Relaxed structures from a DFT study of LiTaO3 (R3c); LiNbO3-type structure, in shear on (0001) along [1-100]

They can include metastable forms, forms that only their symmetry keeps from distorting, and reference structures, such as a clean host or a free molecule. Many lattices were held, and may come from another functional.

The crystal (LiTaO3), relaxed in r2SCAN with its shear strain held at 1.4% and its other strains free:
{"group": "Cc", "cell": {"a": 8.89, "b": 5.14, "c": 5.437, "beta": 122.22}, "sites": [["Li", "4a", 0.0292, 0.2509, 0.8383], ["O", "4a", 0.1668, 0.0553, 0.6976], ["O", "4a", 0.291, 0.4286, 0.1935], ["O", "4a", 0.4868, 0.1266, 0.696], ["Ta", "4a", 0.2471, 0.2491, 0.4876]]}

The crystal (LiTaO3), relaxed in r2SCAN with its shear strain held at 3.5% and its other strains free:
{"group": "Cc", "cell": {"a": 8.887, "b": 5.144, "c": 5.388, "beta": 121.33}, "sites": [["Li", "4a", 0.0295, 0.2521, 0.8384], ["O", "4a", 0.1668, 0.056, 0.7], ["O", "4a", 0.2895, 0.4271, 0.1898], ["O", "4a", 0.486, 0.1288, 0.6965], ["Ta", "4a", 0.2492, 0.2477, 0.4883]]}

The crystal (LiTaO3), relaxed in r2SCAN with its shear strain held at 7% and its other strains free:
{"group": "Cc", "cell": {"a": 8.895, "b": 5.146, "c": 5.319, "beta": 119.8}, "sites": [["Li", "4a", 0.0307, 0.2551, 0.8406], ["O", "4a", 0.1664, 0.057, 0.7033], ["O", "4a", 0.287, 0.4254, 0.1842], ["O", "4a", 0.484, 0.1313, 0.6952], ["Ta", "4a", 0.2528, 0.2452, 0.4897]]}

The crystal (LiTaO3), relaxed in r2SCAN with its shear strain held at 10.5% and its other strains free:
{"group": "Cc", "cell": {"a": 8.935, "b": 5.141, "c": 5.266, "beta": 118.28}, "sites": [["Li", "4a", 0.4667, 0.2569, 0.1543], ["O", "4a", 0.0186, 0.1326, 0.3081], ["O", "4a", 0.2162, 0.4245, 0.8212], ["O", "4a", 0.3338, 0.0571, 0.2945], ["Ta", "4a", 0.2437, 0.2426, 0.5089]]}

The crystal (LiTaO3), relaxed in r2SCAN with its shear strain held at 17.5% and its other strains free:
{"group": "Cc", "cell": {"a": 9.146, "b": 5.125, "c": 5.227, "beta": 115.42}, "sites": [["Li", "4a", 0.0478, 0.2711, 0.8645], ["O", "4a", 0.1668, 0.0565, 0.7086], ["O", "4a", 0.2718, 0.4291, 0.1702], ["O", "4a", 0.4729, 0.1325, 0.6774], ["Ta", "4a", 0.2618, 0.2361, 0.4923]]}

The crystal (LiTaO3), relaxed in r2SCAN with its shear strain held at 12.25% and its other strains free:
{"group": "Cc", "cell": {"a": 8.965, "b": 5.135, "c": 5.25, "beta": 117.51}, "sites": [["Li", "4a", 0.4638, 0.2591, 0.1495], ["O", "4a", 0.0205, 0.1323, 0.3112], ["O", "4a", 0.2182, 0.4248, 0.8236], ["O", "4a", 0.3343, 0.0569, 0.2944], ["Ta", "4a", 0.2422, 0.2411, 0.5083]]}

The crystal (LiTaO3), relaxed in r2SCAN with its shear strain held at 15.75% and its other strains free:
{"group": "Cc", "cell": {"a": 9.065, "b": 5.128, "c": 5.227, "beta": 116.07}, "sites": [["Li", "4a", 0.4568, 0.2665, 0.1409], ["O", "4a", 0.0246, 0.1328, 0.3179], ["O", "4a", 0.2243, 0.4267, 0.8284], ["O", "4a", 0.3338, 0.0569, 0.2922], ["Ta", "4a", 0.2394, 0.238, 0.5076]]}

The crystal (LiTaO3), relaxed in r2SCAN with its shear strain held at 14% and its other strains free:
{"group": "Cc", "cell": {"a": 9.007, "b": 5.133, "c": 5.235, "beta": 116.78}, "sites": [["Li", "4a", 0.461, 0.2633, 0.1465], ["O", "4a", 0.0223, 0.1329, 0.314], ["O", "4a", 0.221, 0.4254, 0.826], ["O", "4a", 0.3339, 0.0572, 0.2927], ["Ta", "4a", 0.2408, 0.2396, 0.5078]]}

The crystal (LiTaO3), relaxed in PBEsol with its shear strain held at 1.4% and its other strains free:
{"group": "Cc", "cell": {"a": 8.9, "b": 5.145, "c": 5.433, "beta": 122.29}, "sites": [["Li", "4a", 0.0287, 0.2508, 0.8368], ["O", "4a", 0.1677, 0.0548, 0.6986], ["O", "4a", 0.2906, 0.4289, 0.1939], ["O", "4a", 0.4872, 0.128, 0.697], ["Ta", "4a", 0.2468, 0.2492, 0.4868]]}

The crystal (LiTaO3), relaxed in PBEsol with its shear strain held at 3.5% and its other strains free:
{"group": "Cc", "cell": {"a": 8.895, "b": 5.15, "c": 5.383, "beta": 121.39}, "sites": [["Li", "4a", 0.029, 0.2525, 0.8371], ["O", "4a", 0.1677, 0.056, 0.7013], ["O", "4a", 0.2889, 0.4273, 0.1897], ["O", "4a", 0.4865, 0.1305, 0.6975], ["Ta", "4a", 0.2489, 0.2478, 0.4874]]}

The crystal (LiTaO3), relaxed in PBEsol with its shear strain held at 7% and its other strains free:
{"group": "Cc", "cell": {"a": 8.9, "b": 5.153, "c": 5.311, "beta": 119.87}, "sites": [["Li", "4a", 0.0302, 0.2555, 0.8395], ["O", "4a", 0.1676, 0.0573, 0.7052], ["O", "4a", 0.2861, 0.4252, 0.1832], ["O", "4a", 0.4848, 0.1338, 0.6966], ["Ta", "4a", 0.2524, 0.2453, 0.4885]]}

The crystal (LiTaO3), relaxed in PBEsol with its shear strain held at 10.5% and its other strains free:
{"group": "Cc", "cell": {"a": 8.926, "b": 5.149, "c": 5.256, "beta": 118.31}, "sites": [["Li", "4a", 0.4671, 0.2589, 0.1557], ["O", "4a", 0.0176, 0.1354, 0.3067], ["O", "4a", 0.2171, 0.4241, 0.8225], ["O", "4a", 0.3329, 0.0581, 0.2922], ["Ta", "4a", 0.2443, 0.2429, 0.5098]]}

The crystal (LiTaO3), relaxed in PBEsol with its shear strain held at 17.5% and its other strains free:
{"group": "Cc", "cell": {"a": 9.137, "b": 5.137, "c": 5.215, "beta": 115.46}, "sites": [["Li", "4a", 0.0476, 0.2744, 0.8627], ["O", "4a", 0.168, 0.0582, 0.7116], ["O", "4a", 0.27, 0.4291, 0.1683], ["O", "4a", 0.4741, 0.1368, 0.6791], ["Ta", "4a", 0.2613, 0.2362, 0.4912]]}

The crystal (LiTaO3), relaxed in PBEsol with its shear strain held at 12.25% and its other strains free:
{"group": "Cc", "cell": {"a": 8.959, "b": 5.145, "c": 5.239, "beta": 117.56}, "sites": [["Li", "4a", 0.4643, 0.2612, 0.1517], ["O", "4a", 0.0194, 0.1356, 0.3093], ["O", "4a", 0.2194, 0.4244, 0.8252], ["O", "4a", 0.3331, 0.058, 0.2916], ["Ta", "4a", 0.2427, 0.2414, 0.5092]]}

The crystal (LiTaO3), relaxed in PBEsol with its shear strain held at 15.75% and its other strains free:
{"group": "Cc", "cell": {"a": 9.063, "b": 5.138, "c": 5.218, "beta": 116.13}, "sites": [["Li", "4a", 0.4571, 0.2683, 0.1424], ["O", "4a", 0.0235, 0.1362, 0.3163], ["O", "4a", 0.2257, 0.4269, 0.8297], ["O", "4a", 0.3328, 0.058, 0.2899], ["Ta", "4a", 0.2399, 0.2381, 0.5087]]}

The crystal (LiTaO3), relaxed in PBEsol with its shear strain held at 14% and its other strains free:
{"group": "Cc", "cell": {"a": 9.002, "b": 5.141, "c": 5.225, "beta": 116.82}, "sites": [["Li", "4a", 0.4611, 0.2647, 0.1472], ["O", "4a", 0.0213, 0.136, 0.3126], ["O", "4a", 0.2223, 0.4252, 0.8278], ["O", "4a", 0.333, 0.0582, 0.2905], ["Ta", "4a", 0.2413, 0.2398, 0.5089]]}

The crystal (LiTaO3), relaxed in RPBE with its shear strain held at 1.4% and its other strains free:
{"group": "Cc", "cell": {"a": 9.092, "b": 5.246, "c": 5.542, "beta": 122.35}, "sites": [["Li", "4a", 0.4701, 0.2501, 0.1622], ["O", "4a", 0.015, 0.1331, 0.3047], ["O", "4a", 0.2127, 0.4343, 0.8067], ["O", "4a", 0.3297, 0.0526, 0.304], ["Ta", "4a", 0.2513, 0.2486, 0.5093]]}

The crystal (LiTaO3), relaxed in RPBE with its shear strain held at 3.5% and its other strains free:
{"group": "Cc", "cell": {"a": 9.109, "b": 5.242, "c": 5.498, "beta": 121.5}, "sites": [["Li", "4a", 0.469, 0.2505, 0.1613], ["O", "4a", 0.0165, 0.1339, 0.3051], ["O", "4a", 0.2145, 0.4335, 0.8092], ["O", "4a", 0.3303, 0.0529, 0.3025], ["Ta", "4a", 0.2486, 0.2466, 0.5089]]}

The crystal (LiTaO3), relaxed in RPBE with its shear strain held at 7% and its other strains free:
{"group": "Cc", "cell": {"a": 9.159, "b": 5.234, "c": 5.438, "beta": 120.07}, "sites": [["Li", "4a", 0.4655, 0.2527, 0.1559], ["O", "4a", 0.0196, 0.1346, 0.3082], ["O", "4a", 0.218, 0.4329, 0.8137], ["O", "4a", 0.3312, 0.0529, 0.301], ["Ta", "4a", 0.2447, 0.2433, 0.5083]]}

The crystal (LiTaO3), relaxed in RPBE with its shear strain held at 14% and its other strains free:
{"group": "Cc", "cell": {"a": 9.409, "b": 5.228, "c": 5.384, "beta": 117.44}, "sites": [["Li", "4a", 0.4492, 0.2688, 0.1365], ["O", "4a", 0.0286, 0.1366, 0.3228], ["O", "4a", 0.2317, 0.4381, 0.8224], ["O", "4a", 0.3303, 0.0523, 0.297], ["Ta", "4a", 0.2393, 0.2365, 0.5082]]}

The crystal (LiTaO3), relaxed in RPBE with its shear strain held at 8.75% and its other strains free:
{"group": "Cc", "cell": {"a": 9.198, "b": 5.232, "c": 5.417, "beta": 119.37}, "sites": [["Li", "4a", 0.4625, 0.2553, 0.152], ["O", "4a", 0.0215, 0.1351, 0.3109], ["O", "4a", 0.2206, 0.4333, 0.8161], ["O", "4a", 0.3313, 0.0531, 0.2999], ["Ta", "4a", 0.2431, 0.2418, 0.5081]]}

The crystal (LiTaO3), relaxed in RPBE with its shear strain held at 12.25% and its other strains free:
{"group": "Cc", "cell": {"a": 9.329, "b": 5.229, "c": 5.392, "beta": 118.06}, "sites": [["Li", "4a", 0.4533, 0.2643, 0.1412], ["O", "4a", 0.0262, 0.1361, 0.3184], ["O", "4a", 0.2281, 0.436, 0.8211], ["O", "4a", 0.3309, 0.0527, 0.2982], ["Ta", "4a", 0.2405, 0.2383, 0.5081]]}

The crystal (LiTaO3), relaxed in RPBE with its shear strain held at 10.5% and its other strains free:
{"group": "Cc", "cell": {"a": 9.255, "b": 5.229, "c": 5.402, "beta": 118.69}, "sites": [["Li", "4a", 0.4585, 0.2595, 0.147], ["O", "4a", 0.0237, 0.1352, 0.3144], ["O", "4a", 0.2238, 0.4344, 0.8184], ["O", "4a", 0.3313, 0.0529, 0.2992], ["Ta", "4a", 0.2417, 0.24, 0.508]]}
